Relaxed surfaces of Mo2AlGe3 (P3212)

Miller indices refer to the conventional cell with roughly a = 9.6 Å, c = 6.7 Å. A slab's termination, or an adsorbate's site, needn't be the most stable one. Unless it was free, the lattice is the bulk crystal's, which may come from another functional.

A (21-30) slab (24 Al, 72 Ge and 48 Mo atoms), relaxed in r2SCAN with the first 64 atoms held:
144
Lattice="6.6903 0 0 0 25.4935 0 0 0 28.4758" pbc="T T F"
Ge 4.46 0.964 11.543
Ge 4.46 13.696 11.527
Mo 2.23 5.905 11.747
Mo 0 12.299 11.724
Mo 2.194 18.689 11.756
Mo 6.654 25.016 11.759
Ge 4.49 10.892 12.002
Ge 4.43 23.672 11.973
Ge 0 22.326 12.214
Ge 2.23 3.107 12.285
Ge 0.041 9.526 12.295
Ge 2.271 15.972 12.287
Mo 4.46 8.203 12.543
Mo 4.46 20.955 12.549
Al 2.23 0.473 12.792
Al 0 6.835 12.778
Ge 2.2 13.232 12.813
Ge 6.661 19.546 12.813
Ge 4.501 5.459 13.016
Ge 4.42 18.169 13.048
Mo 0.036 4.106 13.347
Mo 2.266 10.489 13.301
Mo 0 16.848 13.309
Mo 2.23 23.196 13.325
Al 4.46 2.72 13.57
Al 4.46 15.49 13.598
Ge 0 1.392 13.77
Ge 2.189 7.768 13.817
Ge 6.65 14.124 13.888
Ge 2.23 20.427 13.858
Mo 4.424 12.745 14.083
Mo 4.496 25.467 14.104
Ge 2.26 5.029 14.346
Al 0 11.375 14.39
Al 2.23 17.736 14.376
Ge 0.03 24.14 14.404
Ge 4.46 10.069 14.697
Ge 4.46 22.801 14.681
Mo 2.194 2.3 14.91
Mo 6.654 8.627 14.913
Mo 2.23 15.01 14.901
Mo 0 21.403 14.878
Ge 4.43 7.284 15.127
Ge 4.49 19.997 15.156
Ge 0 5.938 15.368
Ge 2.23 12.211 15.439
Ge 0.041 18.63 15.449
Ge 2.271 25.077 15.441
Mo 4.46 4.567 15.703
Mo 4.46 17.308 15.697
Al 2.23 9.578 15.946
Al 0 15.939 15.932
Ge 6.661 3.157 15.967
Ge 2.2 22.336 15.967
Ge 4.42 1.78 16.202
Ge 4.501 14.564 16.17
Mo 0 0.46 16.463
Mo 2.23 6.807 16.479
Mo 0.036 13.21 16.501
Mo 2.266 19.593 16.455
Al 4.46 11.824 16.724
Al 4.46 24.595 16.752
Ge 0 10.497 16.924
Ge 2.189 16.873 16.971
Al 4.54 22.885 7.537
Ge 0.178 21.245 7.567
Mo 4.599 20.148 7.959
Al 0.071 18.528 8.149
Ge 2.403 12.036 8.174
Ge 4.491 17.463 8.248
Al 2.194 24.778 8.178
Mo 2.292 22.242 8.703
Mo 2.228 9.55 8.766
Ge 4.281 14.62 8.816
Mo 6.502 15.88 8.832
Ge 4.532 1.909 9.018
Ge 6.666 13.216 9.029
Ge 2.25 19.629 8.951
Ge 0.036 0.485 9.147
Ge 2.062 6.893 9.113
Ge 6.615 10.315 9.407
Al 0.019 23.286 9.441
Ge 2.229 4.082 9.511
Al 2.228 16.79 9.474
Mo 4.467 24.629 9.498
Mo 4.529 11.818 9.568
Ge 4.457 9.048 9.832
Ge 4.581 21.868 9.958
Mo 2.278 1.347 10.184
Mo 2.194 14.075 10.159
Mo 0.042 20.481 10.24
Mo 6.688 7.795 10.272
Al 4.411 6.406 10.365
Al 4.433 19.092 10.37
Ge 6.654 5.053 10.672
Ge 2.143 11.282 10.708
Ge 0.006 17.778 10.653
Ge 2.161 24.126 10.708
Mo 4.476 16.394 10.943
Mo 4.387 3.636 10.962
Al 0.011 2.332 11.141
Al 2.273 8.619 11.215
Ge 2.275 21.386 11.186
Ge 0.005 15.013 11.273
Ge 2.301 4.034 17.02
Ge 6.622 23.232 17.028
Mo 4.412 21.848 17.232
Mo 4.499 9.065 17.275
Al 2.179 1.382 17.487
Ge 2.265 14.122 17.53
Ge 0.059 7.71 17.621
Al 0.028 20.478 17.583
Ge 4.447 19.157 17.826
Mo 6.629 4.988 17.897
Ge 4.413 6.363 17.863
Mo 6.666 17.761 18.043
Mo 2.203 11.407 18.067
Mo 2.208 24.099 18.066
Ge 4.462 16.372 18.253
Ge 0.027 15.094 18.424
Ge 4.529 3.584 18.531
Mo 4.444 0.956 18.707
Ge 6.688 2.239 18.713
Ge 2.362 8.786 18.743
Ge 2.218 21.514 18.69
Mo 4.474 13.718 18.873
Al 6.654 25.052 19.118
Ge 2.056 5.724 19.154
Ge 6.669 12.274 19.164
Mo 6.674 9.674 19.305
Al 2.196 18.738 19.252
Ge 4.348 10.742 19.359
Ge 4.407 23.693 19.391
Mo 2.22 3.145 19.453
Mo 2.233 15.976 19.549
Mo 6.567 22.272 19.469
Al 4.364 20.808 19.873
Ge 2.301 0.595 19.994
Mo 4.565 18.051 20.221
Ge 6.573 19.696 20.168
Ge 2.359 13.451 20.367
Ge 0.121 16.903 20.644
Mo 6.675 14.261 20.789
Ge 4.385 15.401 20.962

A (11-21) slab (18 Al, 54 Ge and 36 Mo atoms), relaxed in r2SCAN:
108
Lattice="11.7306 0 0 -0.1417 11.7297 0 0 0 26.3797" pbc="T T F"
Ge 8.234 0.303 7.356
Ge 0.265 8.418 7.367
Ge 8.569 7.798 7.547
Mo 9.838 9.963 7.555
Al 5.063 0.182 7.726
Ge 10.842 5.96 7.65
Ge 3.157 2.03 7.759
Mo 6.81 9.859 7.917
Mo 0.96 3.804 8.154
Ge 4.341 9.556 8.535
Ge 10.2 3.659 8.709
Ge 0.74 1.366 8.766
Al 6.401 7.464 8.92
Mo 8.541 5.641 9.048
Ge 4.038 6.303 9.038
Al 6.227 4.297 9.112
Al 0.26 10.277 9.106
Mo 2.593 11.483 9.123
Ge 10.088 0.412 9.175
Mo 2.231 8.266 9.302
Mo 8.18 2.282 9.399
Al 3.261 3.983 9.476
Ge 1.055 6.045 9.476
Ge 6.86 0.107 9.571
Mo 10.613 7.905 9.603
Ge 8.746 9.826 9.75
Mo 4.967 1.947 9.776
Mo 0.742 3.597 10.609
Ge 2.675 1.768 10.94
Al 10.514 5.59 10.86
Ge 8.437 7.526 10.927
Mo 6.501 9.576 10.942
Ge 4.485 11.396 10.899
Ge 4.246 8.248 11.027
Mo 0.397 0.482 11.234
Ge 10.17 2.425 11.186
Ge 2.18 10.144 11.241
Ge 8.205 4.384 11.256
Mo 6.162 6.322 11.26
Ge 4.928 4.047 11.479
Mo 2.982 6.003 11.547
Al 0.94 7.87 11.5
Ge 10.814 9.89 11.507
Mo 8.895 0.109 11.587
Ge 6.975 2.077 11.643
Al 2.705 3.69 12.806
Ge 0.717 5.65 12.811
Mo 4.704 1.775 12.851
Mo 10.446 7.647 12.871
Ge 8.514 9.567 12.852
Ge 6.497 11.555 12.981
Al 2.382 0.474 13.19
Ge 0.418 2.415 13.19
Mo 10.217 4.322 13.19
Al 8.21 6.306 13.19
Ge 6.24 8.252 13.19
Mo 4.276 10.192 13.19
Ge 2.94 7.955 13.398
Mo 6.896 4.053 13.508
Ge 4.952 5.962 13.528
Mo 0.967 9.866 13.529
Al 10.901 0.112 13.574
Ge 8.917 2.076 13.569
Ge 0.693 7.592 14.737
Mo 2.684 5.695 14.793
Mo 8.449 11.537 14.832
Al 6.699 1.826 14.88
Ge 4.657 3.659 14.872
Ge 10.429 9.614 14.901
Ge 4.441 0.559 15.138
Mo 2.35 2.459 15.146
Ge 10.131 6.334 15.123
Mo 8.169 8.353 15.119
Ge 0.383 4.393 15.193
Ge 1.092 0.166 15.439
Mo 4.919 7.975 15.437
Ge 6.22 10.246 15.353
Al 8.954 4.011 15.519
Ge 6.993 6.064 15.452
Ge 3.075 9.969 15.481
Mo 10.97 2.076 15.771
Ge 4.696 5.728 16.63
Mo 0.799 9.601 16.603
Mo 6.64 3.884 16.777
Ge 2.662 7.73 16.809
Ge 8.526 1.734 16.904
Al 10.472 11.283 16.904
Mo 0.502 6.384 16.98
Mo 6.319 0.531 17.077
Ge 2.396 4.499 17.205
Mo 3.107 0.13 17.257
Al 4.284 2.477 17.273
Mo 8.878 5.983 17.332
Al 10.195 8.313 17.268
Ge 8.163 10.478 17.342
Al 7.03 8.101 17.46
Ge 1.47 2.105 17.614
Ge 10.881 4.348 17.671
Ge 4.913 10.135 17.845
Mo 10.766 1.856 18.226
Mo 4.64 7.663 18.463
Ge 0.694 11.41 18.621
Ge 8.588 3.678 18.729
Al 2.565 9.527 18.654
Mo 4.573 4.634 18.825
Ge 6.722 5.929 18.832
Ge 6.144 2.495 19.013
Ge 2.482 6.355 19.024

A (2-1-11) slab (18 Al, 54 Ge and 36 Mo atoms), relaxed in r2SCAN with the first 42 atoms held:
108
Lattice="11.7306 0 0 -0.1417 11.7297 0 0 0 26.3309" pbc="T T F"
Mo 3.576 0.616 11.225
Al 1.567 2.563 11.2
Ge 11.344 4.561 11.202
Mo 9.318 6.473 11.222
Ge 7.393 8.427 11.221
Ge 5.328 10.382 11.254
Ge 3.816 2.931 12.458
Al 11.589 6.796 12.503
Mo 7.631 10.708 12.5
Ge 5.793 0.925 12.56
Mo 1.844 4.84 12.559
Ge 9.653 8.727 12.554
Ge 10.077 0.22 12.841
Mo 8.071 2.202 12.841
Al 6.064 4.185 12.841
Ge 4.156 6.07 12.841
Mo 2.129 8.073 12.841
Al 0.154 10.024 12.841
Ge 1.566 0.541 13.129
Ge 9.32 4.495 13.123
Mo 5.358 8.396 13.124
Mo 11.291 2.539 13.183
Ge 7.291 6.448 13.225
Al 3.378 10.359 13.18
Ge 11.589 4.846 14.428
Mo 3.816 0.903 14.461
Ge 1.838 2.804 14.462
Mo 9.603 6.716 14.458
Al 7.631 8.701 14.483
Ge 5.609 10.63 14.481
Ge 8.011 0.23 14.797
Ge 6.066 2.231 14.84
Mo 4.056 4.136 14.788
Ge 2.127 6.148 14.796
Ge 0.103 8.069 14.753
Mo 9.905 10.056 14.804
Ge 11.351 0.559 15.13
Mo 7.392 4.478 15.135
Al 5.383 6.425 15.109
Ge 3.429 8.424 15.112
Mo 1.403 10.335 15.131
Ge 9.285 2.514 15.164
Ge 1.57 6.518 7.553
Al 9.313 10.439 7.683
Mo 11.435 8.641 7.817
Ge 2.133 8.948 8.26
Ge -0.035 11.167 8.366
Al 7.717 2.965 8.579
Ge 5.677 4.948 8.61
Mo 3.871 6.939 8.731
Ge 6.089 8.201 8.712
Al 2.532 0.19 8.794
Mo 9.761 1.073 8.821
Ge 0.227 2.349 8.75
Al 8.173 5.868 8.788
Ge 9.098 8.257 8.997
Ge 5.425 0.615 9.133
Mo 10.058 4.052 9.107
Al 11.102 6.389 9.07
Mo 4.243 10.001 9.069
Ge 3.374 2.62 9.241
Mo 1.465 4.556 9.298
Mo 7.303 10.385 9.443
Mo 11.571 8.836 10.253
Ge 7.708 1.013 10.443
Mo 5.749 2.846 10.456
Al 3.805 4.852 10.507
Ge 1.75 6.824 10.507
Ge 9.634 10.684 10.509
Ge 7.998 4.204 10.848
Mo 0.269 0.272 10.859
Mo 6.136 6.168 10.903
Ge 4.059 8.094 10.936
Ge 2.123 10.082 10.861
Ge 10.039 2.282 10.967
Mo 11.574 2.821 16.329
Ge 7.626 6.794 16.278
Ge 1.884 0.878 16.385
Al 3.683 10.676 16.443
Ge 9.624 4.766 16.504
Mo 5.66 8.693 16.451
Mo 6.107 0.166 16.725
Al 4.084 2.177 16.711
Mo 0.128 5.984 16.711
Ge 2.123 4.153 16.835
Al 9.95 8.029 16.796
Ge 8.076 9.939 16.941
Mo 9.279 0.578 17.027
Al 7.329 2.503 17.083
Ge 5.367 4.429 17.083
Mo 3.431 6.408 17.095
Ge 11.111 10.374 17.174
Ge 1.321 8.225 17.254
Mo 7.658 4.835 18.186
Mo 1.737 10.67 18.151
Ge 3.636 8.815 18.339
Al 11.558 0.926 18.415
Ge 9.541 2.855 18.398
Ge 5.604 6.672 18.428
Mo 2.11 2.153 18.542
Mo 7.809 7.822 18.508
Ge 0.21 3.938 18.72
Ge 9.863 6.293 18.658
Ge 3.968 0.341 18.821
Ge 6.146 9.859 18.768
Mo 5.312 2.457 18.881
Ge 7.351 0.715 18.982
Ge 3.543 4.348 19.027

A (10-12) slab (24 Al, 72 Ge and 48 Mo atoms), relaxed in r2SCAN with the first 52 atoms held:
144
Lattice="9.6356 0 0 0 17.9805 0 0 0 27.0488" pbc="T T F"
Ge 3.596 3.985 11.403
Ge 8.502 3.927 11.471
Mo 1.186 9.948 11.459
Mo 6.049 9.969 11.49
Ge 2.384 15.259 11.689
Ge 7.251 15.289 11.765
Ge 3.656 8.649 11.936
Al 1.189 2.682 11.969
Ge 6.011 2.715 11.989
Ge 8.379 8.64 11.984
Al 0 14.032 12.225
Al 4.818 13.998 12.238
Mo 3.632 1.373 12.494
Mo 8.404 1.366 12.458
Ge 1.238 7.382 12.52
Al 6.006 7.368 12.494
Mo 7.243 12.691 12.723
Mo 2.393 12.718 12.791
Ge 1.162 0.103 13.047
Ge 6.074 0.064 13.019
Mo 3.602 6.079 13.01
Mo 8.442 6.095 12.965
Ge 0 11.489 13.244
Ge 4.818 11.509 13.236
Ge 1.134 4.757 13.541
Ge 6.04 4.845 13.549
Ge 3.58 16.765 13.5
Al 8.447 16.773 13.529
Ge 2.431 10.107 13.766
Ge 7.205 10.13 13.821
Ge 3.625 3.522 14.003
Al 8.447 3.512 14.039
Mo 1.216 15.484 14.045
Mo 6.012 15.527 14.067
Mo 0 8.872 14.293
Mo 4.818 8.864 14.297
Ge 8.413 14.22 14.508
Mo 1.231 2.223 14.595
Mo 6.003 2.203 14.564
Ge 3.684 14.162 14.575
Ge 7.202 7.513 14.794
Ge 2.433 7.544 14.87
Ge 8.473 0.903 15.041
Ge 3.562 0.894 15.089
Ge 1.193 12.95 15.094
Al 6.006 12.917 15.074
Al 0 6.253 15.343
Al 4.818 6.287 15.33
Mo 3.587 11.601 15.563
Mo 8.45 11.608 15.599
Al 1.189 17.603 15.599
Ge 6.056 17.617 15.625
Ge 3.582 13.717 7.147
Al 8.54 14.066 7.282
Ge 2.449 7.401 7.628
Ge 7.223 7.567 7.672
Ge 3.495 0.819 7.864
Al 8.307 0.807 7.944
Mo 1.245 12.879 7.962
Mo 6.022 13.115 8.003
Mo 4.884 6.464 8.207
Ge 8.351 11.725 8.182
Mo 0.006 6.483 8.291
Ge 3.717 11.55 8.315
Ge 7.135 4.931 8.525
Ge 2.314 4.94 8.586
Mo 5.886 17.74 8.572
Mo 1.168 17.806 8.571
Ge 1.245 10.361 8.814
Al 6.122 10.425 8.821
Ge 8.544 16.35 8.772
Ge 3.595 16.388 8.86
Al 4.75 3.9 9.017
Al 9.573 3.899 9.06
Al 1.235 15.147 9.174
Ge 6.033 15.243 9.261
Mo 3.571 9.083 9.396
Mo 8.494 9.076 9.449
Mo 2.365 2.486 9.659
Mo 7.152 2.531 9.727
Ge 1.278 7.849 9.922
Ge 5.987 7.91 9.905
Mo 3.665 13.844 9.876
Ge 4.768 1.425 10.035
Ge 9.6 1.453 10.038
Mo 8.428 13.836 9.957
Al 3.575 6.485 10.403
Ge 8.311 6.487 10.418
Ge 5.95 12.513 10.445
Ge 1.217 12.553 10.441
Ge 2.42 17.847 10.746
Ge 7.296 17.829 10.676
Ge 8.457 11.289 10.829
Al 3.626 11.265 10.913
Mo 6.019 5.243 10.987
Mo 1.182 5.301 11.023
Mo 0.029 16.589 11.19
Mo 4.827 16.596 11.236
Mo 2.439 4.961 15.791
Mo 7.22 4.989 15.858
Mo 3.622 16.326 16.008
Mo 8.398 16.303 16.078
Ge 1.271 10.293 16.178
Ge 5.977 10.349 16.183
Ge 0.021 3.779 16.312
Ge 4.836 3.784 16.312
Al 3.629 9.039 16.649
Ge 8.397 9.06 16.601
Ge 5.908 15.024 16.618
Ge 1.173 15.118 16.63
Ge 7.173 2.264 16.916
Ge 2.331 2.241 16.989
Mo 6.074 7.726 17.147
Mo 1.193 7.78 17.118
Ge 8.471 13.691 17.139
Al 3.63 13.679 17.15
Mo 4.764 1.129 17.328
Mo 9.553 1.152 17.395
Mo 1.179 12.463 17.653
Mo 6.06 12.519 17.664
Ge 8.527 6.332 17.776
Ge 3.604 6.379 17.777
Ge 2.468 17.685 18.016
Ge 7.298 17.717 18.098
Ge 6.042 5.213 18.223
Al 1.229 5.267 18.169
Ge 3.652 11.214 18.22
Ge 8.389 11.182 18.277
Al 4.847 16.637 18.416
Al 0.07 16.654 18.448
Mo 3.547 3.788 18.502
Mo 8.324 3.784 18.497
Al 5.926 10.026 18.748
Mo 7.306 15.167 18.738
Ge 1.149 9.93 18.796
Mo 2.451 15.158 18.803
Mo 8.363 8.492 19.035
Mo 3.552 8.497 19.116
Ge 5.902 2.78 19.155
Ge 1.088 2.91 19.165
Ge 0.035 14.207 19.408
Ge 4.856 14.211 19.355
Ge 5.966 7.83 19.849
Ge 1.123 7.729 19.881
